Relaxed crystal structures

Bi4Te3 (R-3m), relaxed in vdW-DF-cx:
{"group": "R-3m", "cell": {"a": 4.444, "c": 41.517}, "sites": [["Bi", "6c", 0, 0, 0.1465], ["Bi", "6c", 0, 0, 0.2857], ["Te", "3a", 0, 0, 0], ["Te", "6c", 0, 0, 0.4225]]}

Cu5S4 (P-3m1), relaxed in r2SCAN+rVV10:
{"group": "P-3m1", "cell": {"a": 3.797, "c": 23.318}, "sites": [["S", "2c", 0, 0, 0.0457], ["Cu", "2d", "1/3", "2/3", 0.0738], ["S", "2d", "1/3", "2/3", 0.1742], ["Cu", "2c", 0, 0, 0.1782], ["Cu", "2d", "2/3", "1/3", 0.2322], ["S", "2d", "2/3", "1/3", 0.3273], ["Cu", "2d", "1/3", "2/3", 0.3231], ["Cu", "2d", "2/3", "1/3", 0.4274], ["S", "2c", 0, 0, 0.4548]]}

CuTeSe (P213), relaxed in r2SCAN+rVV10:
{"group": "P2_13", "cell": {"a": 6.35}, "sites": [["Cu", "4a", 0.0114, 0.0114, 0.0114], ["Te", "4a", 0.3797, 0.3797, 0.3797], ["Se", "4a", 0.6124, 0.6124, 0.6124]]}

Cu3Ag4 (I4/mmm), relaxed in r2SCAN+rVV10:
{"group": "I4/mmm", "cell": {"a": 2.852, "c": 25.021}, "sites": [["Cu", "2a", 0, 0, 0], ["Cu", "4e", 0, 0, 0.4444], ["Ag", "4e", 0, 0, 0.1259], ["Ag", "4e", 0, 0, 0.2913]]}
